Relaxed structures from a DFT study of C on In's site at the P core of the 30° Shockley partial in InP (F-43m)

They can include metastable forms and reference structures, such as a clean host or a free molecule. Learned potentials proposed many of the starting structures, and made any amorphous part.

The defect in the dipole's cell (CIn287P288, net moment 1 μB), relaxed in r2SCAN:
576
Lattice="22.3452 -20.4671 0.9988 21.172 20.4671 -0.9253 0 0 16.707" pbc="T T T"
P 13.011 9.78 -0.406
In 27.602 7.3 -0.255
In 15.44 10.627 -0.274
In 30.071 10.776 -0.33
P 17.891 6.363 -0.227
P 25.19 6.419 -0.193
In 20.312 7.217 -0.19
P 20.295 9.776 -0.203
P 27.635 9.886 -0.248
In 22.711 10.627 -0.198
P 15.474 13.19 -0.248
P 22.73 13.184 -0.155
In 17.899 14.043 -0.168
In 25.141 14.032 -0.189
In 25.238 3.852 -0.136
P 17.964 16.601 -0.073
P 25.121 16.587 -0.093
In 15.806 0.364 0.03
In 22.944 0.427 0.021
In 20.387 17.471 -0.047
P 13.48 -0.642 0.14
In 27.995 -2.978 0.232
In 13.464 -3.253 0.294
P 32.975 -3.741 0.368
In 32.951 -6.322 0.483
P 11.083 -4.504 0.661
P 9.163 -7.045 0.781
In 6.332 -3.009 0.781
In 35.415 -2.923 0.85
P 6.403 -0.452 0.892
In 4.069 0.471 1.005
C 10.805 -6.268 1.11
P 42.964 -0.438 1.107
In 40.568 0.428 1.168
P 4.415 3.003 1.245
P 35.618 -0.389 1.277
In 6.879 3.798 1.304
P 6.932 6.362 1.416
In 35.92 3.91 1.508
P 35.959 6.466 1.535
In 9.366 7.192 1.615
P 10.002 -0.738 1.655
P 11.896 2.874 1.718
P 33.519 3.139 1.685
In 31.146 7.286 1.699
In 11.8 10.667 1.663
In 14.299 3.803 1.845
P 14.247 6.363 1.762
P 28.762 6.4 1.829
P 16.661 9.779 1.824
P 31.113 9.835 1.762
In 26.341 10.636 1.836
In 28.825 3.835 1.885
P 21.535 6.379 1.903
In 16.671 7.219 1.85
In 23.948 7.23 1.891
P 23.93 9.787 1.883
In 19.082 10.63 1.882
P 19.105 13.19 1.923
P 26.345 13.19 1.885
In 21.523 14.044 1.941
P 31.264 -0.449 1.977
P 19.182 2.971 1.953
P 26.428 2.976 1.956
In 21.597 3.822 1.966
P 21.563 16.602 2.04
In 23.971 17.47 2.02
P 24.173 -0.44 2.106
In 12.259 0.356 2.133
In 19.336 0.422 2.128
In 26.574 0.419 2.068
In 21.936 -16.617 2.244
P 16.932 -0.435 2.184
P 19.529 -17.479 2.288
P 22.006 -14.059 2.322
In 24.421 -13.21 2.333
P 19.559 -7.236 2.331
P 11.976 -7.034 2.309
In 14.571 -6.38 2.288
In 21.975 -6.392 2.325
P 21.92 -3.837 2.255
In 17.084 -2.984 2.284
In 24.336 -2.993 2.264
In 33.507 0.67 2.329
In 17.196 -13.182 2.377
P 24.445 -10.651 2.359
P 17.192 -10.63 2.396
In 19.601 -9.791 2.353
In 26.867 -9.811 2.41
In 12.279 -9.687 2.422
P 26.855 -7.251 2.378
P 14.678 -3.844 2.426
P 29.231 -3.839 2.353
In 31.651 -2.948 2.392
In 29.278 -6.397 2.456
In 9.929 -3.17 2.542
P 31.733 -10.697 2.558
P 34.168 -7.223 2.599
In 7.569 -6.409 2.766
In 36.603 -6.399 2.828
P 7.516 -3.87 2.837
In 7.845 0.387 2.824
P 36.658 -3.839 2.92
In 39.104 -3.004 3.022
P 2.98 -0.438 3.112
P 39.368 -0.454 3.238
In 0.589 0.437 3.166
In 36.977 0.385 3.345
P 8.149 2.897 3.383
P 37.094 2.973 3.557
In 34.746 7.354 3.607
In 10.603 3.702 3.745
P 10.592 6.29 3.724
In 32.381 4 3.803
P 32.342 6.531 3.793
In 13.007 7.205 3.832
P 13.012 9.78 3.771
In 27.556 7.236 3.923
P 27.517 9.793 3.931
In 15.438 10.634 3.902
In 29.91 10.667 3.86
P 15.464 13.199 3.93
P 15.529 2.967 3.973
P 30.036 2.977 3.96
In 17.956 3.816 4.028
In 25.215 3.821 4.038
P 17.894 6.374 3.951
P 25.151 6.378 3.981
In 20.315 7.223 3.987
P 20.3 9.782 3.97
In 22.716 10.634 3.976
P 22.733 13.194 4.019
In 17.89 14.043 4.014
In 25.144 14.054 3.992
In 30.122 0.395 4.104
P 22.812 2.966 4.062
P 17.943 16.602 4.118
P 25.174 16.615 4.087
In 20.362 17.465 4.137
P 20.571 -0.444 4.202
P 27.732 -0.449 4.194
In 15.661 0.423 4.242
In 22.968 0.413 4.185
P 23.134 -17.472 4.331
In 25.555 -16.611 4.338
In 20.701 -2.998 4.336
In 18.315 -16.622 4.384
P 25.632 -14.055 4.426
In 20.794 -13.206 4.414
P 20.808 -10.646 4.439
In 23.223 -9.801 4.442
P 15.837 -7.228 4.386
P 23.197 -7.243 4.417
In 18.281 -6.399 4.381
P 18.291 -3.843 4.366
P 25.56 -3.847 4.372
In 27.981 -2.993 4.415
P 13.221 -0.435 4.381
P 18.385 -14.059 4.451
In 28.061 -13.221 4.492
P 28.097 -10.656 4.508
P 13.532 -10.542 4.503
In 15.964 -9.778 4.474
In 25.62 -6.404 4.453
P 32.99 -3.73 4.542
In 13.456 -2.98 4.5
In 30.524 -9.802 4.625
P 30.536 -7.227 4.564
In 11.062 -6.328 4.663
In 32.957 -6.314 4.658
P 11.04 -3.75 4.749
P 8.706 -7.25 4.858
In 6.404 -2.985 4.965
In 35.457 -2.966 5.02
P 6.737 -0.435 5.026
In 4.29 0.432 5.15
In 33.594 0.663 5.128
P 42.884 -0.442 5.297
In 40.493 0.431 5.371
P 4.447 2.985 5.413
P 35.84 -0.465 5.478
In 6.891 3.806 5.463
In 35.942 3.932 5.65
P 6.94 6.37 5.579
P 35.953 6.491 5.685
In 9.372 7.198 5.781
In 11.802 10.672 5.838
P 11.845 2.884 5.934
P 33.564 3.116 5.859
P 14.236 6.359 5.946
In 31.135 7.301 5.903
P 31.125 9.844 5.923
In 14.278 3.794 6.037
In 28.813 3.83 6.03
P 28.755 6.39 6.004
In 16.664 7.217 6.027
P 16.658 9.778 5.998
In 26.308 10.618 6.031
P 19.191 2.974 6.128
P 26.415 2.968 6.13
In 21.604 3.819 6.144
P 21.528 6.374 6.081
In 23.94 7.218 6.07
P 23.902 9.774 6.067
In 19.082 10.627 6.058
P 19.107 13.186 6.097
P 26.285 13.173 6.088
In 21.523 14.043 6.118
P 31.471 -0.377 6.179
P 21.569 16.602 6.207
In 23.973 17.479 6.185
P 16.968 -0.436 6.284
P 24.143 -0.45 6.298
In 19.363 0.424 6.267
In 26.534 0.412 6.269
In 21.922 -16.613 6.422
P 21.911 -3.842 6.438
In 24.328 -3.001 6.445
P 19.512 -17.477 6.463
P 22 -14.055 6.498
In 17.194 -13.175 6.543
In 24.415 -13.199 6.51
P 24.446 -10.642 6.533
In 19.591 -9.785 6.522
P 19.528 -7.23 6.477
In 14.744 -6.411 6.55
In 21.954 -6.398 6.487
P 14.704 -3.856 6.539
P 29.258 -3.816 6.526
In 17.095 -2.988 6.452
P 17.178 -10.619 6.556
In 26.871 -9.802 6.586
P 12.345 -7.265 6.649
P 26.865 -7.24 6.551
In 29.291 -6.381 6.631
In 31.681 -2.904 6.567
In 12.102 0.403 6.579
P 31.736 -10.693 6.731
In 12.366 -9.813 6.659
P 34.168 -7.22 6.777
In 7.504 -6.447 6.965
In 36.604 -6.401 7.021
P 7.515 -3.901 7.037
In 9.908 -3.088 6.973
P 36.647 -3.842 7.129
In 39.084 -2.988 7.213
P 3.006 -0.426 7.205
In 0.609 0.438 7.285
In 7.679 0.452 7.258
P 39.307 -0.433 7.462
In 36.915 0.473 7.596
P 8.093 2.969 7.588
P 37.088 3.033 7.737
P 9.93 -0.619 7.774
In 34.76 7.287 7.813
P 10.582 6.323 7.908
P 13.015 9.791 7.949
In 10.565 3.745 7.95
In 32.362 3.909 7.952
P 32.351 6.463 7.959
In 13.005 7.218 8.013
In 29.911 10.642 8.028
P 15.558 2.975 8.146
P 29.997 3.001 8.128
P 17.899 6.388 8.128
In 27.55 7.218 8.103
P 27.516 9.775 8.106
In 15.446 10.634 8.082
P 15.482 13.195 8.11
In 30.176 0.453 8.21
P 22.812 2.966 8.245
In 17.972 3.836 8.199
In 25.219 3.816 8.219
P 25.144 6.372 8.161
In 20.319 7.227 8.165
P 20.29 9.783 8.153
In 22.704 10.627 8.162
P 22.706 13.184 8.211
In 17.91 14.044 8.194
In 25.108 14.037 8.193
P 27.781 -0.437 8.341
P 17.964 16.603 8.284
P 25.127 16.592 8.264
In 20.386 17.469 8.313
P 20.534 -0.433 8.391
In 15.86 0.441 8.39
In 22.94 0.412 8.375
P 23.137 -17.472 8.497
In 25.56 -16.612 8.499
P 25.569 -3.842 8.546
In 20.697 -2.986 8.518
P 13.523 -0.484 8.5
In 18.325 -16.611 8.566
P 25.633 -14.055 8.592
P 18.384 -14.05 8.622
In 20.793 -13.199 8.59
P 20.808 -10.64 8.605
In 23.224 -9.796 8.616
P 15.952 -7.238 8.637
P 23.196 -7.239 8.58
In 18.358 -6.392 8.593
In 25.621 -6.4 8.622
P 18.29 -3.834 8.551
In 27.991 -2.983 8.584
In 28.065 -13.226 8.663
P 28.095 -10.66 8.684
P 13.572 -10.626 8.749
In 15.982 -9.794 8.666
P 30.531 -7.231 8.741
P 32.975 -3.739 8.721
In 13.547 -3.039 8.658
In 30.523 -9.806 8.801
In 11.174 -6.564 8.811
In 32.952 -6.32 8.836
P 11.224 -4.049 8.882
P 8.741 -7.283 9.007
In 6.341 -3.001 9.128
In 35.416 -2.919 9.203
P 6.393 -0.44 9.252
In 4.059 0.471 9.365
P 42.963 -0.439 9.463
In 40.568 0.43 9.521
P 35.62 -0.383 9.628
P 4.407 3.006 9.601
In 6.859 3.834 9.667
P 6.926 6.389 9.775
In 35.922 3.899 9.86
P 35.962 6.451 9.893
P 9.98 -0.645 10.016
P 33.518 3.138 10.043
In 9.366 7.201 9.974
In 11.801 10.672 10.019
P 11.898 2.918 10.078
P 14.252 6.382 10.12
In 31.148 7.294 10.057
P 31.14 9.838 10.092
In 14.307 3.825 10.202
In 28.827 3.828 10.242
P 28.766 6.388 10.183
In 16.677 7.23 10.209
P 16.666 9.789 10.182
P 23.914 9.781 10.245
In 19.088 10.636 10.244
In 26.322 10.627 10.205
P 31.263 -0.449 10.333
P 19.185 2.975 10.308
P 26.427 2.97 10.312
In 21.599 3.822 10.323
P 21.53 6.377 10.26
In 23.942 7.224 10.251
P 19.118 13.194 10.29
P 26.329 13.183 10.258
In 21.541 14.043 10.324
In 26.575 0.415 10.424
P 21.567 16.602 10.399
In 23.976 17.465 10.379
P 16.948 -0.432 10.537
P 24.174 -0.442 10.462
In 12.249 0.407 10.506
In 19.347 0.425 10.486
P 19.525 -17.475 10.64
In 21.933 -16.613 10.597
P 21.923 -3.837 10.611
In 17.098 -2.986 10.648
In 24.337 -2.994 10.619
P 22 -14.054 10.673
In 17.197 -13.193 10.726
In 24.418 -13.208 10.686
P 17.206 -10.641 10.737
P 24.439 -10.648 10.71
In 19.609 -9.792 10.702
P 26.848 -7.251 10.727
P 19.584 -7.236 10.676
In 14.761 -6.419 10.749
In 21.994 -6.393 10.672
P 29.229 -3.84 10.707
In 31.65 -2.948 10.746
In 33.507 0.67 10.685
In 26.864 -9.812 10.764
In 29.273 -6.398 10.807
P 14.708 -3.859 10.763
P 31.733 -10.689 10.914
In 12.39 -9.822 10.883
P 12.373 -7.279 10.911
In 9.97 -3.112 10.883
P 34.169 -7.219 10.953
In 7.559 -6.44 11.12
In 36.604 -6.396 11.183
P 7.564 -3.889 11.153
In 7.834 0.426 11.177
P 36.658 -3.835 11.274
In 39.104 -3.003 11.378
P 2.978 -0.441 11.474
In 0.588 0.437 11.524
P 39.369 -0.453 11.592
In 36.978 0.384 11.701
P 8.138 2.925 11.737
P 37.094 2.971 11.915
In 34.772 7.294 12.004
In 10.598 3.708 12.112
P 10.591 6.295 12.085
P 13.012 9.781 12.128
In 32.378 4.002 12.161
P 32.345 6.532 12.153
In 13.006 7.206 12.192
In 29.939 10.669 12.198
P 15.528 2.963 12.326
P 30.035 2.978 12.321
P 17.897 6.374 12.308
P 25.159 6.384 12.336
In 20.319 7.226 12.346
In 27.564 7.243 12.272
P 20.308 9.786 12.332
P 27.54 9.798 12.28
In 15.438 10.636 12.259
In 22.727 10.64 12.344
P 15.463 13.2 12.286
P 22.816 2.972 12.419
In 17.955 3.816 12.382
In 25.22 3.826 12.392
P 22.782 13.2 12.401
In 17.89 14.043 12.372
In 25.214 14.048 12.398
P 25.197 16.612 12.438
In 22.974 0.42 12.541
In 30.122 0.396 12.461
P 17.943 16.602 12.473
In 20.363 17.467 12.493
P 20.579 -0.437 12.561
P 27.732 -0.448 12.551
In 15.66 0.416 12.588
P 23.13 -17.471 12.684
In 18.314 -16.621 12.74
In 25.552 -16.61 12.696
P 18.309 -3.842 12.732
P 25.561 -3.846 12.728
In 20.711 -2.989 12.696
P 13.226 -0.456 12.722
P 18.383 -14.058 12.809
P 25.628 -14.054 12.781
In 20.792 -13.204 12.769
P 20.807 -10.643 12.796
In 16.005 -9.804 12.835
In 23.223 -9.798 12.797
P 15.997 -7.26 12.806
P 23.2 -7.24 12.776
In 18.384 -6.396 12.772
In 25.623 -6.404 12.808
In 13.473 -3.007 12.838
In 27.981 -2.992 12.77
In 28.058 -13.219 12.859
P 28.093 -10.654 12.866
P 13.605 -10.635 12.948
P 30.532 -7.226 12.917
P 32.989 -3.729 12.896
In 30.521 -9.8 12.981
In 32.953 -6.313 13.011
In 11.235 -6.435 13.062
P 11.073 -3.828 13.073
P 8.803 -7.249 13.174
In 6.434 -3.002 13.269
In 35.455 -2.965 13.375
P 6.744 -0.449 13.365
In 4.3 0.427 13.507
In 33.594 0.661 13.483
P 42.883 -0.441 13.653
In 40.492 0.433 13.726
P 35.84 -0.465 13.834
P 4.45 2.981 13.767
In 6.898 3.788 13.836
P 6.94 6.356 13.943
In 35.949 3.913 14.023
P 35.971 6.464 14.082
In 9.368 7.195 14.141
P 33.565 3.114 14.214
In 11.798 10.67 14.193
P 11.838 2.829 14.29
P 14.231 6.336 14.301
In 31.151 7.343 14.258
P 31.184 9.89 14.263
In 14.264 3.764 14.392
In 28.819 3.853 14.387
P 21.543 6.383 14.437
P 28.773 6.418 14.357
In 16.657 7.205 14.382
In 23.957 7.234 14.427
P 16.656 9.769 14.353
P 23.943 9.793 14.427
In 19.079 10.624 14.414
In 26.357 10.639 14.388
P 31.471 -0.377 14.535
P 19.191 2.972 14.482
P 26.424 2.983 14.485
In 21.605 3.825 14.5
P 19.111 13.184 14.451
P 26.459 13.192 14.481
In 21.529 14.042 14.471
In 23.984 17.479 14.529
P 16.962 -0.452 14.632
In 19.356 0.421 14.623
In 26.54 0.425 14.625
P 21.576 16.602 14.558
P 24.15 -0.441 14.654
P 19.511 -17.475 14.82
In 21.921 -16.612 14.777
P 21.921 -3.837 14.797
In 17.076 -3.004 14.808
In 24.334 -2.993 14.802
P 21.998 -14.054 14.853
In 17.202 -13.177 14.911
In 24.413 -13.198 14.866
P 17.193 -10.624 14.94
P 24.444 -10.64 14.89
In 19.602 -9.788 14.891
In 26.869 -9.801 14.945
P 19.569 -7.232 14.879
P 26.864 -7.239 14.909
In 14.682 -6.49 14.853
In 21.983 -6.393 14.864
P 14.698 -3.916 14.876
P 29.258 -3.816 14.881
In 31.68 -2.904 14.922
In 12.094 0.326 14.927
In 12.406 -9.653 14.996
In 29.289 -6.38 14.986
P 31.732 -10.695 15.087
P 34.163 -7.222 15.129
P 12.297 -7.152 15.213
In 7.73 -6.425 15.341
In 9.937 -3.328 15.338
In 36.598 -6.402 15.373
P 7.492 -3.904 15.381
P 36.645 -3.843 15.482
In 39.083 -2.989 15.565
P 3.01 -0.427 15.558
In 0.612 0.438 15.638
In 7.736 0.361 15.6
P 39.308 -0.436 15.816
P 8.118 2.899 15.94
In 36.916 0.464 15.956
P 9.963 -0.816 16.118
P 37.095 3.022 16.107
In 34.752 7.326 16.175
In 10.573 3.722 16.299
In 32.365 3.918 16.302
P 10.582 6.303 16.26
P 32.354 6.474 16.311
In 13.002 7.206 16.363
P 15.532 2.915 16.499
P 30 3.01 16.482
In 30.178 0.46 16.563
P 22.829 2.985 16.598
In 17.947 3.804 16.552
P 20.537 -0.427 16.745
P 27.785 -0.431 16.696
P 23.14 -17.472 16.85
In 18.327 -16.612 16.926
In 25.563 -16.615 16.852
P 25.634 -14.058 16.946
In 20.797 -13.202 16.95
P 18.286 -3.832 16.906
P 25.574 -3.838 16.902
In 20.695 -2.981 16.87
P 18.39 -14.052 16.989
In 28.066 -13.233 17.021
P 28.095 -10.666 17.039
P 20.815 -10.643 16.973
In 15.97 -9.776 17.035
In 23.228 -9.796 16.977
P 15.914 -7.224 16.985
P 23.207 -7.239 16.955
In 18.328 -6.391 16.96
In 25.628 -6.396 16.985
P 13.552 -10.581 17.095
P 30.53 -7.233 17.095
In 30.521 -9.808 17.155
